Relaxed surfaces of Mg3Zn7F20 (P2/m)

Miller indices refer to the conventional cell with roughly a = 4.7 Å, b = 3.1 Å, c = 23.4 Å, beta = 90.0°. A slab's termination, or an adsorbate's site, needn't be the most stable one. Unless it was free, the lattice is the bulk crystal's, which may come from another functional.

A (001) slab (20 F, 3 Mg and 7 Zn atoms), relaxed in r2SCAN with the first 20 atoms held:
30
Lattice="3.1002 0 0 0 4.6771 0 0 0 37.2388" pbc="T T F"
F 1.55 3.748 11.38
F 0 1.411 11.91
Zn 1.55 2.346 12.833
F 0 3.278 13.761
F 1.55 0.938 14.281
Zn 0 0.008 15.211
F 1.55 3.744 16.14
F 0 1.441 16.633
Mg 1.55 2.338 17.534
F 0 3.249 18.435
F 1.55 0.908 18.905
Mg 0 0 19.807
F 1.55 3.769 20.71
F 0 1.429 21.18
Mg 1.55 2.339 22.08
F 0 3.236 22.982
F 1.55 0.933 23.475
Zn 0 4.669 24.404
F 1.55 3.74 25.334
F 0 1.399 25.854
F 0 1.74 7.073
Zn 1.55 2.306 8.067
F 0 3.391 8.938
F 1.55 0.989 9.566
Zn 0 0.01 10.46
Zn 1.55 2.334 26.779
F 0 3.308 27.677
F 1.55 1.034 28.297
Zn 0 4.63 29.173
F 1.55 4.067 30.168

A (105) slab (80 F, 12 Mg and 28 Zn atoms), relaxed in r2SCAN:
120
Lattice="3.1002 0 0 0 33.1288 0 0 0 26.9743" pbc="T T F"
F 0 3.355 7.059
F 0 10.054 7.149
F 0 29.742 7.083
F 0 16.702 7.3
F 0 23.098 7.32
Zn 1.55 3.337 8.196
Zn 1.55 29.756 8.22
F 1.55 1.224 8.277
F 1.55 5.445 8.342
Zn 1.55 10.038 8.286
F 1.55 31.867 8.3
F 1.55 7.929 8.368
F 1.55 12.149 8.414
Mg 1.55 16.668 8.403
Mg 1.55 23.133 8.427
F 1.55 27.645 8.36
F 1.55 14.635 8.489
F 1.55 25.165 8.479
Zn 0 33.113 8.539
Zn 0 6.684 8.608
F 1.55 18.682 8.593
F 1.55 21.118 8.589
Zn 0 13.379 8.704
Zn 0 26.42 8.665
Mg 0 19.904 8.814
F 0 3.319 9.639
F 0 10.022 9.729
F 0 29.755 9.662
F 0 16.637 9.821
F 0 23.175 9.849
F 0 33.117 10.501
F 0 6.673 10.57
F 0 26.453 10.629
F 0 13.332 10.663
F 0 19.936 10.731
Zn 0 3.318 11.623
Zn 0 29.77 11.649
F 1.55 1.995 11.716
F 1.55 4.643 11.729
Zn 0 9.988 11.715
F 1.55 31.098 11.716
F 1.55 8.665 11.799
F 1.55 11.308 11.833
Zn 0 16.648 11.797
Mg 0 23.207 11.799
F 1.55 28.441 11.759
Zn 1.55 33.11 11.849
Zn 1.55 6.651 11.92
F 1.55 15.322 11.898
F 1.55 17.976 11.905
F 1.55 21.921 11.9
F 1.55 24.497 11.853
Mg 1.55 26.47 11.927
Zn 1.55 13.315 12.017
Mg 1.55 19.95 12.035
F 0 33.105 13.128
F 0 6.638 13.202
F 0 26.497 13.175
F 0 13.293 13.298
F 0 19.951 13.28
F 0 3.318 13.676
F 0 29.788 13.695
F 0 9.973 13.772
F 0 16.635 13.846
F 0 23.243 13.799
Mg 1.55 29.789 14.939
Zn 1.55 3.296 14.958
Mg 1.55 23.27 15.047
F 1.55 1.289 15.076
F 1.55 5.303 15.142
Zn 1.55 9.96 15.054
Zn 1.55 16.63 15.125
F 1.55 25.243 15.122
F 1.55 27.819 15.075
F 1.55 31.764 15.069
F 1.55 7.946 15.175
F 1.55 11.968 15.246
F 1.55 21.299 15.216
Mg 0 26.532 15.175
Zn 0 33.091 15.178
Zn 0 6.623 15.259
F 1.55 14.616 15.258
F 1.55 18.642 15.258
Zn 0 19.97 15.325
Zn 0 13.293 15.351
F 0 29.804 16.243
F 0 3.279 16.311
F 0 23.287 16.345
F 0 9.938 16.404
F 0 16.623 16.474
F 0 26.565 17.125
F 0 6.589 17.245
F 0 33.103 17.153
F 0 13.292 17.335
F 0 19.985 17.312
Mg 0 29.836 18.16
Zn 0 3.232 18.27
Zn 0 23.32 18.309
Zn 0 9.927 18.366
Zn 0 16.627 18.435
F 1.55 28.622 18.385
F 1.55 31.058 18.382
F 1.55 1.976 18.485
F 1.55 24.575 18.496
Mg 1.55 26.607 18.548
F 1.55 4.462 18.56
F 1.55 8.682 18.606
F 1.55 11.166 18.632
F 1.55 22.095 18.614
Mg 1.55 33.072 18.571
Zn 1.55 6.573 18.688
F 1.55 15.387 18.697
F 1.55 17.873 18.674
Zn 1.55 13.274 18.778
Zn 1.55 19.984 18.754
F 0 26.642 19.655
F 0 33.037 19.674
F 0 6.557 19.825
F 0 13.256 19.915
F 0 19.998 19.892

A (10-5) slab (80 F, 12 Mg and 28 Zn atoms), relaxed in r2SCAN:
120
Lattice="3.1002 0 0 0 33.109 0 0 0 27.028" pbc="T T F"
F 1.55 16.607 7.046
F 1.55 9.894 7.124
F 1.55 3.205 7.231
F 1.55 23.346 7.205
F 1.55 29.817 7.378
Zn 0 16.613 8.184
Zn 0 9.921 8.262
F 0 12.027 8.33
F 0 14.509 8.319
F 0 18.719 8.301
Zn 0 23.305 8.349
Zn 0 3.239 8.372
F 0 5.343 8.435
F 0 7.823 8.425
F 0 21.2 8.353
F 0 1.154 8.548
F 0 25.39 8.521
Mg 0 29.822 8.49
Zn 1.55 13.269 8.581
Zn 1.55 19.956 8.576
F 0 27.813 8.618
F 0 31.834 8.604
Zn 1.55 6.583 8.688
Mg 1.55 26.589 8.799
Mg 1.55 33.055 8.811
F 1.55 16.623 9.628
F 1.55 9.952 9.706
F 1.55 3.282 9.819
F 1.55 23.27 9.798
F 1.55 29.813 9.911
F 1.55 13.268 10.542
F 1.55 19.97 10.539
F 1.55 6.59 10.65
F 1.55 26.533 10.717
F 1.55 33.065 10.727
Zn 1.55 16.624 11.61
Zn 1.55 9.953 11.689
F 0 15.3 11.709
F 0 17.95 11.711
Zn 1.55 3.288 11.801
F 0 8.63 11.795
F 0 11.277 11.786
F 0 21.973 11.804
Mg 1.55 23.255 11.755
F 0 1.966 11.908
F 0 4.611 11.9
Zn 0 13.291 11.893
Zn 0 19.961 11.885
F 0 24.54 11.855
F 0 28.488 11.926
Mg 1.55 29.777 11.855
Zn 0 6.624 12.001
Mg 0 26.513 12.019
F 0 31.057 11.951
Zn 0 33.065 12.081
F 1.55 13.311 13.173
F 1.55 19.944 13.172
F 1.55 6.651 13.283
F 1.55 26.489 13.272
F 1.55 33.081 13.366
F 1.55 9.95 13.745
F 1.55 16.63 13.662
F 1.55 23.221 13.756
F 1.55 3.29 13.855
F 1.55 29.766 13.856
Zn 0 16.646 14.947
Zn 0 9.978 15.027
Mg 0 23.197 15.009
Zn 0 3.31 15.135
F 0 11.99 15.128
F 0 14.635 15.12
F 0 18.654 15.077
F 0 21.222 15.102
Zn 0 29.75 15.143
F 0 5.325 15.242
F 0 7.971 15.233
Zn 1.55 13.313 15.227
Mg 1.55 19.933 15.173
F 0 25.17 15.173
F 0 27.737 15.224
F 0 1.301 15.319
Zn 1.55 6.648 15.339
Mg 1.55 26.455 15.273
F 0 31.76 15.317
Zn 1.55 33.086 15.418
F 1.55 16.646 16.301
F 1.55 23.177 16.311
F 1.55 10.011 16.378
F 1.55 3.333 16.486
F 1.55 29.74 16.489
F 1.55 19.897 17.117
F 1.55 13.319 17.209
F 1.55 26.44 17.23
F 1.55 6.649 17.322
F 1.55 33.087 17.4
Mg 1.55 16.655 18.217
Mg 1.55 23.121 18.229
Zn 1.55 10.018 18.34
Zn 1.55 3.332 18.447
F 0 17.877 18.424
F 0 21.897 18.41
F 0 15.447 18.48
Mg 0 19.888 18.538
F 0 24.32 18.507
Zn 1.55 29.754 18.452
F 0 8.779 18.603
F 0 11.259 18.593
F 0 2.092 18.709
F 0 4.574 18.698
Zn 0 13.362 18.656
Zn 0 26.405 18.679
F 0 28.511 18.675
F 0 30.991 18.727
Zn 0 6.68 18.766
Zn 0 33.097 18.844
F 1.55 19.893 19.65
F 1.55 13.396 19.797
F 1.55 26.364 19.823
F 1.55 6.707 19.904
F 1.55 33.104 19.982

A (100) slab (60 F, 9 Mg and 21 Zn atoms), relaxed in r2SCAN with the first 37 atoms held:
90
Lattice="3.1002 0 0 0 23.4516 0 0 0 27.8896" pbc="T T F"
F 1.55 5.527 11.371
F 1.55 10.272 11.375
F 1.55 15.025 11.371
F 1.55 19.784 11.372
F 0 7.898 11.843
F 0 12.648 11.837
F 0 17.406 11.839
F 0 3.175 11.876
F 0 22.08 11.866
Mg 1.55 2.274 12.773
Zn 1.55 6.976 12.778
Zn 1.55 11.727 12.775
Zn 1.55 16.479 12.773
Mg 1.55 21.18 12.778
F 0 1.375 13.685
F 0 6.049 13.712
F 0 10.806 13.714
F 0 15.556 13.708
F 0 20.279 13.675
F 1.55 3.67 14.179
F 1.55 8.429 14.18
F 1.55 13.182 14.176
F 1.55 17.927 14.18
F 1.55 22.551 14.206
Mg 0 0.003 15.114
Zn 0 4.599 15.12
Zn 0 9.353 15.116
Zn 0 14.104 15.112
Zn 0 18.858 15.108
F 1.55 0.906 16.022
F 1.55 5.53 16.048
F 1.55 15.028 16.048
F 1.55 19.787 16.049
F 1.55 10.275 16.052
F 0 7.901 16.52
F 0 12.651 16.514
F 0 17.409 16.516
F 0 2.893 7.122
F 0 7.571 7.068
F 0 12.318 7.064
F 0 17.082 7.071
F 0 21.852 7.165
Mg 1.55 2.336 8.084
Zn 1.55 7.014 8.067
Zn 1.55 11.765 8.066
Zn 1.55 16.514 8.07
Mg 1.55 21.249 8.108
F 0 15.435 8.943
F 0 20.154 8.925
F 0 1.28 8.969
F 0 5.944 8.956
F 0 10.694 8.953
F 1.55 3.638 9.529
F 1.55 8.389 9.521
F 1.55 13.138 9.519
F 1.55 17.874 9.529
F 1.55 22.505 9.583
Mg 0 0.003 10.45
Zn 0 4.599 10.442
Zn 0 9.345 10.436
Zn 0 14.096 10.433
Zn 0 18.848 10.435
F 1.55 0.907 11.347
F 0 22.083 16.548
F 0 3.19 16.558
Mg 1.55 2.284 17.443
Mg 1.55 21.177 17.448
Zn 1.55 6.977 17.459
Zn 1.55 11.726 17.455
Zn 1.55 16.475 17.45
F 0 1.349 18.316
F 0 20.233 18.315
F 0 6.023 18.375
F 0 10.77 18.371
F 0 15.515 18.363
F 1.55 3.586 18.913
F 1.55 8.327 18.94
F 1.55 13.075 18.936
F 1.55 17.809 18.947
F 1.55 22.455 18.929
Mg 0 0.08 19.784
Zn 0 4.643 19.823
Zn 0 9.399 19.826
Zn 0 14.148 19.821
Zn 0 18.904 19.798
F 1.55 0.659 20.737
F 1.55 5.188 20.829
F 1.55 9.952 20.828
F 1.55 14.701 20.823
F 1.55 19.492 20.787
